Relaxed surfaces of AlGe11CrRu11 (P3)

Miller indices refer to the conventional cell with roughly a = 6.8 Å, c = 8.5 Å. A slab's termination, or an adsorbate's site, needn't be the most stable one. Unless it was free, the lattice is the bulk crystal's, which may come from another functional.

A (10-10) slab (2 Al, 2 Cr, 22 Ge and 22 Ru atoms, net moment 6 μB), relaxed in r2SCAN with the first 17 atoms held:
48
Lattice="6.8305 0 0 0 8.46 0 0 0 25.3412" pbc="T T F"
Ru 4.329 7.411 11.135
Ge 2.817 0.887 11.281
Ge 1.721 3.827 11.333
Ru 5.103 1.798 11.574
Ru 0 5.93 11.611
Ge 0 8.444 11.611
Ru 4.193 4.582 12.038
Ge 2.316 6.552 12.216
Ru 0.832 1.798 13.125
Ge 6.21 3.827 13.24
Ge 5.148 6.552 13.313
Ru 3.415 0.359 13.582
Ge 3.415 2.796 13.582
Ru 1.689 4.582 13.681
Ru 0.839 7.411 14.014
Ge 5.707 0.887 14.215
Ru 4.364 4.582 15.028
Ru 4.311 1.832 7.428
Ge 2.835 3.864 7.379
Ge 1.784 6.676 7.408
Ge 6.681 2.759 7.649
Ru 6.791 0.299 7.82
Ru 5.039 4.615 7.997
Ge 2.261 0.897 8.117
Ru 4.151 7.427 8.181
Ru 1.04 4.541 9.048
Ge 6.255 6.518 9.106
Ge 5.124 0.83 9.423
Cr 3.44 2.963 9.661
Al 3.4 5.566 9.671
Ru 1.69 7.432 9.764
Ru 0.917 1.78 10.111
Ge 5.771 3.868 10.26
Ge 1.734 0.894 15.236
Ge 2.796 6.518 15.155
Al 6.825 5.551 15.459
Cr 0.052 3 15.591
Ru 5.099 7.408 15.578
Ru 4.362 1.747 16.141
Ge 2.593 3.719 16.523
Ru 0.952 7.344 16.983
Ge 6.25 0.815 17.27
Ru 1.59 1.75 17.398
Ge 5.164 3.834 17.358
Ru 3.408 5.934 17.415
Ge 3.235 8.381 17.503
Ru 0.653 4.633 17.646
Ge 5.75 6.363 17.916

A (10-10) slab (2 Al, 2 Cr, 22 Ge and 22 Ru atoms, net moment 5.9 μB), relaxed in r2SCAN with the first 19 atoms held:
48
Lattice="6.8305 0 0 0 8.46 0 0 0 26.4388" pbc="T T F"
Ru 4.329 7.411 11.135
Ge 2.817 0.887 11.281
Ge 1.721 3.827 11.333
Ru 5.103 1.798 11.574
Ru 0 5.93 11.611
Ge 0 8.444 11.611
Ru 4.193 4.582 12.038
Ge 2.316 6.552 12.216
Ru 0.832 1.798 13.125
Ge 6.21 3.827 13.24
Ge 5.148 6.552 13.313
Ru 3.415 0.359 13.582
Ge 3.415 2.796 13.582
Ru 1.689 4.582 13.681
Ru 0.839 7.411 14.014
Ge 5.707 0.887 14.215
Ru 4.364 4.582 15.028
Ge 2.782 6.552 15.218
Ge 1.722 0.887 15.251
Ru 4.298 1.899 7.446
Ge 2.807 3.902 7.421
Ge 6.693 2.834 7.62
Ru 6.781 0.446 7.817
Ru 5.041 4.659 8.02
Ge 2.313 0.758 8.065
Ru 4.26 7.426 8.233
Ge 6.484 6.562 8.798
Ru 1.033 4.518 9.068
Ge 5.13 0.849 9.429
Cr 3.439 2.958 9.67
Al 3.359 5.589 9.653
Ru 1.7 7.476 9.779
Ru 0.941 1.774 10.1
Ge 5.767 3.908 10.265
Al 0.019 5.569 15.529
Cr 6.808 2.99 15.563
Ru 5.097 7.41 15.584
Ru 4.345 1.762 16.125
Ge 2.451 3.807 16.324
Ru 0.881 7.426 17.061
Ge 6.237 0.912 17.318
Ru 1.589 1.839 17.387
Ge 5.09 3.856 17.374
Ru 3.431 5.953 17.501
Ge 3.254 8.429 17.477
Ru 0.653 4.535 17.751
Ge 5.743 6.359 17.953
Ge 1.658 6.278 19.133

A (0001) slab (2 Al, 2 Cr, 22 Ge and 22 Ru atoms, net moment 5.4 μB), relaxed in r2SCAN with the first 21 atoms held:
48
Lattice="6.8305 0 0 -3.4153 5.9154 0 0 0 30.4984" pbc="T T F"
Ge 0 3.944 11.827
Ru 3.415 1.972 12.202
Ge 1.722 0.304 12.73
Ge 5.707 1.339 12.73
Ge 2.817 4.273 12.73
Ru 0.832 2.429 13.641
Ru -1.728 3.98 13.641
Ru 0.896 5.422 13.641
Ge 3.415 1.972 14.639
Cr 0 0 14.828
Ge -0.62 2.314 15.67
Ge 1.721 4.221 15.67
Ge -1.101 5.296 15.67
Ru 4.364 0.526 16.425
Ru 1.689 1.873 16.425
Ru 4.193 3.516 16.425
Al 0 0 17.439
Ru 0 3.944 17.773
Ge 2.782 0.336 18.395
Ge 5.148 2.241 18.395
Ge 2.316 3.338 18.395
Ge -0.622 2.11 7.357
Ge 1.899 4.321 7.357
Ge -1.277 5.399 7.357
Ru 4.305 0.555 8.039
Ru 1.743 1.909 8.039
Ru 4.197 3.451 8.039
Al 0 0 8.876
Ru 0 3.944 9.338
Ge 2.775 0.326 9.987
Ge 5.161 2.241 9.987
Ge 2.31 3.349 9.987
Ru 0.824 1.528 10.786
Ru -2.504 4.438 10.786
Ru 1.68 5.865 10.786
Ru 0.845 1.502 19.259
Ru -2.537 4.433 19.259
Ru 1.692 5.896 19.259
Ge 0 3.944 20.206
Ru 3.415 1.972 20.543
Ge 1.794 0.292 21.294
Ge 5.681 1.408 21.294
Ge 2.771 4.216 21.294
Ru 0.907 2.51 21.98
Ru -1.695 3.875 21.98
Ru 0.788 5.446 21.98
Ge 3.415 1.972 23.037
Cr 0 0 23.177

A (01-11) slab (3 Al, 3 Cr, 33 Ge and 33 Ru atoms, net moment 8.5 μB), relaxed in r2SCAN with the first 24 atoms held:
72
Lattice="6.8305 0 0 -3.4153 10.323 0 0 0 27.7823" pbc="T T F"
Ru 1.662 2.554 12.139
Ru -1.728 5.972 12.058
Ru 1.689 9.461 12.189
Ge 6.197 1.633 12.32
Ge 2.817 5.058 12.34
Ge -0.62 8.59 12.261
Al 3.415 1.043 13.143
Ge 0 4.506 13.127
Ge 3.415 7.941 13.132
Ru 4.329 3.387 13.33
Ru 0.832 6.861 13.329
Ru -2.466 10.233 13.293
Ru 3.415 5.943 14.528
Ru 0 2.446 14.568
Cr 0 9.226 14.639
Ge 2.316 3.303 14.708
Ge -1.124 6.739 14.744
Ge 2.314 10.271 14.665
Ge 1.721 0.564 15.546
Ge 5.148 3.931 15.607
Ge 1.722 7.333 15.593
Ru 4.193 1.586 15.69
Ru 0.839 5.037 15.689
Ru -2.519 8.536 15.724
Ge -0.524 1.591 7.417
Ge 2.798 5.09 7.372
Ru 1.63 2.836 7.52
Ge -0.627 8.451 7.485
Ru 1.587 9.76 7.531
Ru -1.801 6.188 7.57
Ge 3.299 1.102 8.165
Ge -0.098 4.528 8.154
Al 3.343 8.03 8.221
Ru 4.308 3.405 8.502
Ru 1.031 6.777 8.457
Ru -2.42 10.292 8.513
Ru -0.034 2.518 9.729
Cr 3.423 5.851 9.761
Ge -1.061 6.905 9.815
Ru -0.03 9.35 9.794
Ge 2.315 10.294 9.829
Ge 2.288 3.368 9.864
Ge 5.149 3.952 10.747
Ge 1.716 7.497 10.686
Ge 1.732 0.543 10.777
Ru 4.231 1.653 10.862
Ru 0.895 5.128 10.888
Ru -2.65 8.516 10.854
Ru 1.689 9.365 16.904
Ru 1.668 2.531 17.002
Ru -1.74 5.948 16.979
Ge 6.187 1.676 17.171
Ge 2.763 5.02 17.176
Ge -0.607 8.442 17.175
Ge 3.349 1.003 18.011
Ru 4.351 3.349 18.049
Al -0.016 4.393 18.014
Ge 3.394 7.903 17.99
Ru 0.934 6.766 18.081
Ru -2.559 10.287 18.182
Ru 3.532 5.778 19.383
Ru 0.075 9.194 19.353
Cr 0.175 2.227 19.595
Ge -1.042 6.796 19.703
Ge 2.29 10.205 19.747
Ge 2.476 3.525 19.821
Ru 4.03 1.621 20.278
Ge 5.22 3.979 20.336
Ru 0.662 5.053 20.331
Ru -2.799 8.472 20.308
Ge 1.812 7.296 20.395
Ge 1.886 0.286 20.512

A (10-12) slab (3 Al, 3 Cr, 33 Ge and 33 Ru atoms, net moment 8.6 μB), relaxed in r2SCAN with the first 24 atoms held:
72
Lattice="6.8305 0 0 0 14.5444 0 0 0 24.2889" pbc="T T F"
Ge 3.415 3.308 10.673
Ge 3.415 8.151 10.667
Al 3.415 12.988 10.651
Ru 4.254 0.751 11.231
Ge 6.233 4.101 11.217
Ru 4.193 10.446 11.221
Ge 6.197 13.817 11.232
Ru 4.311 5.565 11.289
Ge 6.21 9.029 11.307
Cr 0 6.657 11.968
Ru 0 1.922 12.125
Ru 1.687 4.393 12.127
Ru 0 11.578 12.069
Ru 1.689 9.11 12.177
Ru 1.662 14.008 12.152
Ge 2.292 1.715 12.923
Ge 2.316 11.447 12.927
Ru 4.247 3.13 13.03
Ge 2.314 6.643 13.013
Ru 4.364 8.014 12.961
Ru 4.329 12.826 12.997
Ge 5.137 0.872 13.526
Ge 5.137 5.769 13.638
Ge 5.148 10.555 13.565
Al 0.192 3.215 7.297
Ge 0.064 8.079 7.308
Ge 0.187 12.809 7.294
Ge 2.845 4.271 7.793
Ge 2.794 8.951 7.809
Ge 2.939 14.076 7.811
Ru 0.805 0.681 7.946
Ru 0.762 5.603 7.895
Ru 0.806 10.393 7.985
Cr 3.309 11.509 8.407
Ru 3.329 1.902 8.674
Ru 3.311 6.691 8.705
Ru 5.136 4.198 8.798
Ru 5.048 9.071 8.791
Ru 5.152 13.849 8.788
Ge 5.7 1.704 9.243
Ge 5.659 6.556 9.288
Ge 5.688 11.418 9.362
Ru 0.939 3.076 9.622
Ru 0.969 12.807 9.631
Ru 0.843 7.918 9.673
Ge 1.686 5.659 10.125
Ge 1.727 0.793 10.164
Ge 1.723 10.555 10.211
Al 0.032 8.125 14.043
Ge 0.027 3.302 14.095
Ge 0.013 12.997 14.069
Ru 0.882 0.722 14.626
Ru 0.731 5.617 14.59
Ru 0.806 10.441 14.6
Ge 2.832 4.238 14.875
Ge 2.829 9.02 14.885
Ge 2.827 13.788 14.942
Ru 3.365 6.669 15.414
Ru 3.404 11.485 15.448
Cr 3.31 1.816 15.49
Ru 5.169 14.119 15.531
Ru 5.194 4.283 15.591
Ru 5.201 9.167 15.556
Ru 0.987 3.206 16.312
Ru 0.937 8.066 16.329
Ru 0.874 12.853 16.311
Ge 5.71 1.899 16.438
Ge 5.693 6.732 16.354
Ge 5.659 11.545 16.415
Ge 1.546 5.67 16.957
Ge 1.561 10.514 16.96
Ge 1.134 0.714 17.091

A (11-20) slab (3 Al, 3 Cr, 33 Ge and 33 Ru atoms, net moment 14.1 μB), relaxed in r2SCAN with the first 24 atoms held:
72
Lattice="8.46 0 0 0 11.8308 0 0 0 24.1999" pbc="T T F"
Ge 3.827 3.601 10.638
Ge 6.552 11.495 10.625
Ge 0.887 7.558 10.661
Ru 5.93 1.972 11.259
Ge 8.444 1.972 11.259
Cr 2.985 5.915 11.259
Al 5.596 5.915 11.259
Ru 0.359 9.859 11.259
Ge 2.796 9.859 11.259
Ru 4.582 8.315 12.037
Ru 1.798 3.487 12.091
Ru 7.411 4.376 12.098
Ru 1.798 0.494 12.155
Ru 7.411 7.412 12.173
Ru 4.582 11.305 12.208
Ru 7.411 0.043 12.921
Ru 4.582 4.042 12.948
Ru 1.798 7.85 12.946
Ge 3.827 1.694 12.98
Ge 0.887 5.612 12.981
Ge 6.552 9.59 12.992
Ge 6.552 2.577 13.575
Ge 3.827 6.535 13.573
Ge 0.887 10.492 13.551
Ge 0.811 1.688 7.245
Ge 3.871 9.244 7.244
Ge 6.696 5.586 7.272
Cr 2.933 11.78 7.836
Ru 0.277 3.976 7.939
Ge 2.748 3.986 7.879
Ru 5.921 7.903 7.941
Ge 8.423 7.954 7.875
Al 5.608 0.054 8.032
Ru 4.558 2.35 8.665
Ru 1.761 6.311 8.781
Ru 1.827 9.304 8.758
Ru 7.364 10.16 8.756
Ru 7.465 1.419 8.888
Ru 4.623 5.334 8.867
Ge 6.535 3.664 9.317
Ge 3.784 7.59 9.354
Ge 0.857 11.486 9.393
Ru 1.802 1.933 9.542
Ru 4.575 9.99 9.546
Ru 7.43 5.981 9.608
Ge 3.79 0.604 10.175
Ge 0.868 4.518 10.169
Ge 6.472 8.44 10.217
Ge 0.924 1.657 14.044
Ge 6.601 5.579 14.011
Ge 3.89 9.513 14.057
Ru 0.339 3.921 14.621
Ru 5.938 7.878 14.609
Cr 2.959 11.818 14.651
Al 5.617 0.01 14.756
Ge 2.823 3.959 14.924
Ge 0.02 7.897 14.918
Ru 4.606 2.325 15.378
Ru 1.839 6.302 15.432
Ru 7.44 10.229 15.431
Ru 7.485 1.481 15.544
Ru 4.693 5.441 15.543
Ru 1.886 9.434 15.469
Ru 1.844 1.932 16.27
Ru 7.412 5.977 16.262
Ge 3.691 7.688 16.348
Ru 4.665 10.001 16.302
Ge 6.5 3.689 16.362
Ge 0.783 11.57 16.424
Ge 3.932 0.512 16.919
Ge 0.875 4.506 16.947
Ge 6.555 8.366 16.951

A (10-11) slab (3 Al, 3 Cr, 33 Ge and 33 Ru atoms, net moment 10.4 μB), relaxed in r2SCAN with the first 29 atoms held:
72
Lattice="6.8305 0 0 3.4153 10.323 0 0 0 28.6196" pbc="T T F"
Ge 5.731 3.893 11.642
Ru 5.104 1.439 11.714
Ru 4.311 8.124 12.058
Ge 3.415 5.79 12.23
Cr 6.831 9.38 12.334
Ge 1.733 3.264 12.541
Ge 6.233 6.719 12.478
Ru 0.949 0.667 12.818
Ru 8.518 7.298 13.239
Ge 9.145 9.715 13.324
Ru 4.254 3.566 13.608
Al 3.415 1.197 13.83
Ge 6.197 2.172 14.102
Ru 6.831 4.967 14.061
Ge 5.137 9.099 14.205
Ru 4.247 6.409 14.511
Ru 1.662 2.659 14.905
Ge 2.292 5.038 14.882
Ru 7.608 9.314 15.215
Ge 6.831 6.965 15.457
Ru 6.831 0.34 15.637
Ge 5.137 4.445 15.731
Ge 2.795 8.006 15.768
Ru 4.329 1.826 16.096
Ge 2.316 0.503 16.49
Ru 5.104 8.372 16.562
Ru 7.726 4.734 16.906
Ge 6.831 2.4 17.078
Cr 3.415 5.99 17.182
Ru 4.379 1.148 7.454
Cr 6.787 2.24 7.526
Ge 6.893 9.147 7.501
Ge 9.723 9.992 7.618
Ge 5.153 6.514 7.765
Ru 4.386 4.094 8.127
Ge 2.403 2.625 8.21
Ru 1.697 0.246 8.553
Ru 7.486 6.994 8.794
Al 6.809 4.558 8.94
Ge 2.701 5.626 9.112
Ru 3.412 8.18 9.176
Ge 5.14 2.196 9.43
Ru 7.721 9.754 9.771
Ge 5.694 8.431 10
Ru 5.077 6.002 10.182
Ru 7.631 2.438 10.332
Ge 3.444 10.32 10.555
Ru 3.381 3.769 10.788
Ge 2.776 1.074 10.871
Ge 8.562 7.773 10.881
Ru 7.739 5.205 11.234
Ge 2.808 3.312 17.389
Ge 8.574 10.224 17.406
Ru 7.778 7.651 17.645
Ru 5.103 3.91 18.101
Ge 5.748 6.316 18.119
Ru 0.868 0.202 18.424
Al 3.435 8.152 18.551
Ge 8.546 5.763 18.985
Ge 6.31 9.33 19.043
Ru 3.384 1.643 19.052
Ru 7.613 2.959 19.403
Ru 8.627 9.571 19.735
Ge 5.699 1.61 19.858
Ru 4.175 6.008 20.042
Ru 6.639 7.252 20.266
Ge 3.238 3.678 20.375
Ge 6.212 4.707 20.531
Ge 1.554 0.945 20.705
Ru 4.421 8.739 20.68
Ru 8.442 5.245 21.233
Ge 9.128 7.577 21.232

A (11-21) slab (4 Al, 4 Cr, 44 Ge and 44 Ru atoms, net moment 14.4 μB), relaxed in r2SCAN with the first 35 atoms held:
96
Lattice="10.8733 0 0 -4.437 9.9268 0 0 0 26.5592" pbc="T T F"
Ge 3.204 2.302 10.906
Ru 2.358 4.894 10.916
Ge 6.008 6.226 11.446
Ru -2.012 6.005 11.617
Ru 5.076 8.577 11.602
Ge -0.159 9.503 11.757
Ru 2.338 9.689 11.85
Ge 3.221 6.981 11.915
Ru 0.73 7.165 11.909
Ge -3.086 8.65 11.878
Ge -0.395 0.995 12.464
Ru 9.418 3.25 12.643
Ru 2.322 0.844 12.698
Al 4.208 4.322 12.823
Ru 5.046 1.943 12.922
Ge 1.378 3.399 12.91
Ge 7.502 1.824 13.015
Ru 6.721 4.476 12.992
Ge -0.537 5.802 13.544
Ru -1.49 8.068 13.685
Cr 2.177 5.639 13.801
Ru 4.968 6.688 13.924
Ge 4.175 9.043 13.871
Ge 1.25 8.197 14.031
Ge 7.495 6.57 14.073
Ru 6.649 9.162 14.083
Ge 3.863 0.567 14.613
Ru 6.715 0.346 14.784
Ru 2.931 2.918 14.769
Ge 8.569 3.844 14.924
Ge 5.642 2.991 15.045
Ru 0.193 4.03 15.017
Ge 1.076 1.322 15.082
Ru 9.458 1.506 15.076
Ge 3.896 5.263 15.631
Ge -2.652 7.289 7.341
Ge 6.5 0.712 7.511
Cr 0.029 7.021 7.545
Ru -3.507 9.52 7.558
Ru 2.818 8.325 7.706
Ge -0.934 9.626 7.658
Ge 5.293 8.208 7.768
Ru 9.01 0.706 8.038
Ge -1.211 3.043 8.198
Ge 1.683 1.941 8.282
Ru 0.855 4.293 8.532
Ru 4.479 1.757 8.55
Ge 6.404 5.172 8.576
Ge 3.469 4.217 8.652
Ru -1.98 5.43 8.719
Ru 7.228 2.865 8.759
Ge 1.932 6.563 9.105
Ru 4.531 6.419 9.425
Ru 0.683 8.894 9.446
Al 10.799 0.081 9.745
Ru 7.196 7.591 9.778
Ge 3.532 9.108 9.791
Ru 2.44 0.155 9.895
Ge -1.202 7.493 9.886
Ge 6.017 1.509 10.378
Cr 8.811 1.479 10.562
Ru 5.083 3.818 10.563
Ge -0.126 4.73 10.693
Ru 0.717 2.399 10.799
Ge 7.835 3.939 10.832
Ru 2.834 7.579 15.814
Ru 6.649 5.094 15.883
Ru -1.541 6.197 16.03
Al -2.382 8.578 16
Ge 5.731 7.628 16.067
Ru 0.115 8.726 16.12
Ge 0.925 6.124 16.194
Ge 8.211 0.078 16.688
Ru 7.254 2.408 16.789
Ru 2.839 0.999 17.007
Cr -4.374 9.904 17.009
Ge -0.797 2.543 17.105
Ge 5.348 0.91 17.2
Ge 2.096 3.421 17.293
Ru 4.583 3.498 17.258
Ru 0.03 4.647 17.931
Ge 8.185 4.852 17.927
Ru 2.811 5.809 17.879
Ru 7.297 7.159 17.882
Ru 4.562 8.245 18.113
Ge -0.955 7.149 18.246
Ge 5.277 5.717 18.315
Ge 2.048 8.091 18.397
Ru 0.706 1.761 18.845
Ge -2.612 9.36 18.787
Ru 7.217 0.559 18.915
Ru -0.07 9.36 18.863
Al 6.291 2.929 19.046
Ru 8.851 2.827 19.105
Ge 3.334 1.773 19.346
Ge 9.632 0.404 19.415

A (02-21) slab (4 Al, 4 Cr, 44 Ge and 44 Ru atoms, net moment 13.5 μB), relaxed in r2SCAN with the first 36 atoms held:
96
Lattice="6.8305 0 0 -3.4153 17.9243 0 0 0 25.6866" pbc="T T F"
Ge -0.634 8.026 10.992
Ge 1.721 14.11 11.016
Ge 2.316 16.973 10.95
Ru 1.662 8.962 11.067
Ru -2.638 15.055 11.433
Ru 0 1.64 11.492
Ru 0.949 6.104 11.463
Al 3.415 7.235 11.625
Ge 2.292 2.348 11.915
Ge 2.817 11.318 11.938
Ru -1.728 12.274 11.913
Ge -1.682 17.336 11.987
Ru 4.254 0.453 12.365
Ru 4.329 9.441 12.439
Cr 3.415 4.77 12.487
Ge 0 10.574 12.547
Ge 5.729 5.769 12.794
Ge -0.62 14.739 12.817
Ge 5.137 2.69 12.893
Ru 1.689 15.598 12.984
Ru 0.896 3.812 13.345
Ru 0 8.201 13.376
Ru 0.832 12.786 13.378
Ge 3.415 13.879 13.48
Ge 2.316 8.987 13.742
Ge 6.197 0.04 13.784
Ge 1.721 6.124 13.808
Ru 1.662 0.976 13.859
Ru 4.193 7.069 14.225
Ru 3.415 11.578 14.284
Ru -2.466 16.042 14.255
Al 0 17.173 14.417
Ge 2.817 3.332 14.73
Ru 5.103 4.288 14.705
Ge -1.124 12.286 14.707
Ge -1.682 9.35 14.779
Ge 2.852 12.924 7.303
Ge 2.208 3.832 7.436
Ru -1.712 13.764 7.697
Ge -0.126 11.884 7.891
Ru 4.178 2.236 7.957
Ru 3.468 5.933 7.984
Ru 4.276 10.97 7.966
Ge 5.377 4.316 8.081
Ge -0.557 15.94 8.121
Ge -1.102 7.116 8.213
Ru 1.6 17.115 8.531
Ru 0.708 5.316 8.692
Ru 1.055 14.028 8.654
Ru -0.054 9.574 8.783
Al 3.383 15.281 8.776
Ge 6.329 1.364 8.89
Ge 2.236 10.316 8.946
Ge 1.78 7.525 9.029
Ru 1.701 2.398 9.31
Ru 4.194 8.459 9.596
Ge 3.339 0.611 9.681
Cr 3.446 12.771 9.733
Ru -2.437 17.423 9.666
Ge 2.79 4.787 10.036
Ge -1.036 13.793 10.033
Ge -1.69 10.673 10.162
Ru 5.128 5.679 10.268
Ru 0.915 11.762 10.539
Ru 4.26 2.834 10.631
Ru -0.019 16.135 10.612
Ge 0.001 3.925 10.654
Ru 0.821 10.361 15.102
Ru 4.361 1.477 15.164
Ge 0.001 2.545 15.314
Cr 0.015 14.727 15.302
Ge -0.631 6.743 15.592
Ru 1.68 7.646 15.726
Ge 1.708 12.611 15.657
Ge 2.437 15.779 15.755
Ru 0.094 0.117 16.113
Ru 0.856 4.841 16.148
Ru -2.474 13.802 16.156
Ge 3.362 5.978 16.482
Ge 2.387 1.001 16.657
Ru -1.81 10.996 16.678
Ge -1.649 16.176 16.651
Ge 2.712 9.804 16.792
Ru 4.507 8.102 16.869
Ru 0.682 17.058 16.879
Ru 3.377 3.585 17.039
Al -0.06 9.19 17.172
Ge 5.685 4.121 17.387
Ru 1.558 14.244 17.364
Ge 5.262 1.284 17.518
Ge -0.634 13.155 17.616
Ru 0.678 2.454 17.7
Ru 1.058 11.388 17.751
Ge 3.274 12.406 17.891
Cr 0.086 6.623 18.049
Ge 1.653 4.554 18.529

A (20-21) slab (4 Al, 4 Cr, 44 Ge and 44 Ru atoms, net moment 12.3 μB), relaxed in r2SCAN with the first 35 atoms held:
96
Lattice="6.8305 0 0 3.4153 17.9243 0 0 0 25.5384" pbc="T T F"
Ru 4.193 1.581 11.243
Cr 3.415 8.852 11.243
Ru 4.254 13.537 11.25
Ru 6.831 2.995 11.284
Ru 4.329 4.549 11.324
Ru 7.726 7.568 11.317
Ru 7.779 10.533 11.273
Ru 6.831 15.009 11.307
Ru 4.247 16.518 11.35
Ge 6.21 0.472 12.128
Ge 2.316 3.382 12.061
Ge 6.831 5.368 12.114
Ge 2.817 6.329 12.101
Ge 5.729 9.442 12.106
Al 3.415 11.316 12.105
Ge 6.197 12.329 12.103
Ge 9.122 15.3 12.079
Ge 6.831 17.31 12.111
Ru 5.103 7.092 12.678
Ru 8.493 13.015 12.744
Ru 1.689 1.039 12.794
Ge 5.148 3.02 13.097
Ge 8.552 9.087 13.12
Ge 5.137 14.958 13.056
Ru 0.839 3.599 14.042
Ru 4.193 9.567 14.035
Cr 3.415 16.838 14.035
Ru 4.364 0.595 14.065
Ru 3.415 5.071 14.099
Ru 7.663 6.58 14.142
Ru 6.831 10.981 14.076
Ru 4.329 12.535 14.116
Ru 7.726 15.554 14.109
Ge 5.707 5.361 14.871
Ge 2.316 11.368 14.853
Ge 2.54 4.133 7.334
Ge 8.854 16.639 7.542
Ru 4.861 2.97 7.565
Ge 5.108 10.98 7.647
Cr 3.354 0.892 8.366
Ru 1.04 2.589 8.544
Ru 4.159 5.564 8.559
Ru 7.55 11.586 8.638
Ru 3.433 12.839 8.635
Ru 6.724 6.956 8.68
Ru 4.288 8.518 8.724
Ru 7.877 14.52 8.669
Ru 4.231 17.554 8.662
Ge 2.254 7.273 9.045
Ge 6.265 4.425 9.084
Ge 5.768 13.322 9.123
Ge 6.246 16.279 9.133
Ge 5.776 1.388 9.212
Ge 6.804 9.315 9.166
Ge 2.789 10.406 9.157
Ge 3.481 15.249 9.243
Al 3.43 3.247 9.503
Ru 1.674 5.022 10.013
Ru 8.506 17.026 9.968
Ru 5.095 10.975 10.151
Ge 5.108 6.957 10.346
Ge 1.71 1.102 10.358
Ge 8.585 12.932 10.365
Al 6.814 1.368 14.82
Ge 2.839 14.344 14.843
Ge 2.786 2.404 14.876
Ge 3.375 7.374 14.914
Ge 6.219 8.447 14.909
Ge 6.815 13.349 14.882
Ge 5.745 17.414 14.853
Ru 5.084 3.046 15.532
Ru 5.121 15.093 15.485
Ru 8.523 9.053 15.645
Ge 1.709 5.033 15.811
Ge 5.12 11.008 15.832
Ge 8.529 17.061 16.003
Ru 4.16 17.587 16.74
Ru 3.397 0.99 16.807
Ru 0.916 2.5 16.835
Ru 4.412 8.505 16.832
Ru 7.737 11.735 16.808
Ru 3.332 13.103 16.85
Ru 7.739 14.607 16.838
Ru 4.316 5.538 16.88
Cr 6.693 6.914 16.91
Ge 5.749 1.258 17.49
Al 6.752 9.497 17.505
Ge 3.235 15.426 17.533
Ge 6.332 16.522 17.503
Ge 5.773 13.341 17.641
Ge 3.233 3.341 17.681
Ge 6.251 4.322 17.665
Ge 2.818 10.483 17.687
Ge 2.537 7.303 17.778
Ru 1.635 5.133 18.1
Ru 5.054 11.121 18.125

A (01-12) slab (3 Al, 3 Cr, 33 Ge and 33 Ru atoms, net moment 9.6 μB), relaxed in r2SCAN with the first 27 atoms held:
72
Lattice="6.8305 0 0 0 14.5444 0 0 0 24.6991" pbc="T T F"
Ge 3.415 1.594 10.454
Ge 1.721 8.416 10.608
Ge 2.782 13.161 10.651
Ru 0.914 0.607 11.018
Ge 2.292 4.239 11.234
Ru 0 3.416 11.296
Ru 1.689 10.765 11.359
Ru 0.896 6.259 11.56
Al 0 12.879 11.624
Ge 6.21 9.967 11.717
Ge 5.137 5.081 11.837
Ru 4.364 11.861 12.143
Ge 5.731 0.986 12.345
Ru 5.103 7.431 12.398
Ru 3.415 0.132 12.499
Ru 4.254 2.949 12.693
Ge 3.415 9.646 12.755
Ge 1.733 1.879 12.984
Ge 2.817 6.664 12.969
Ru 0.832 8.693 13.301
Ge 2.314 12.354 13.423
Ru 1.662 4.237 13.614
Cr 0 11.36 13.747
Ru 0.778 14.24 13.844
Ge 0 6.406 13.895
Ge 5.137 13.228 14.048
Ge 6.197 3.428 14.092
Ge 5.955 8.283 7.455
Ru 4.372 10.304 7.758
Ge 5.734 13.922 7.827
Ru 4.989 6.094 8.138
Ru 3.474 12.982 8.241
Ge 1.847 0.346 8.253
Ru 4.22 1.303 8.272
Ge 2.699 4.977 8.3
Al 3.317 8.158 8.262
Ru 1.046 6.925 8.717
Ge 2.171 10.832 8.7
Ru 1.725 2.693 9.057
Ge 6.813 4.697 9.128
Ru 6.823 9.802 9.196
Ru 0.745 12.818 9.224
Ge 6.28 1.884 9.342
Ge 5.231 11.649 9.566
Ru 4.278 3.859 9.892
Ge 5.804 7.522 10.024
Ru 5.117 14.017 10.244
Cr 3.408 6.518 10.298
Ru 4.184 9.407 10.455
Ru 4.361 5.435 14.419
Ge 5.685 9.026 14.608
Ru 3.39 8.21 14.71
Ru 5.079 1.066 14.778
Ru 4.253 11.007 14.867
Al 3.428 3.129 15.039
Ge 2.714 0.143 15.337
Ge 1.745 9.838 15.451
Ru 0.894 2.064 15.61
Ru 1.63 12.23 15.832
Ru 0.045 4.879 15.938
Ge 2.379 5.978 15.87
Ru 0.648 7.723 15.917
Ge 6.757 14.329 16.228
Ge 6.185 11.416 16.466
Ru 4.452 13.372 16.465
Ge 5.231 6.761 16.553
Ge 5.792 2.805 16.917
Ru 5.017 9.253 16.901
Ru 4.12 4.543 17.052
Cr 3.538 1.661 17.177
Ge 1.847 3.716 17.207
Ge 3.48 11.199 17.252
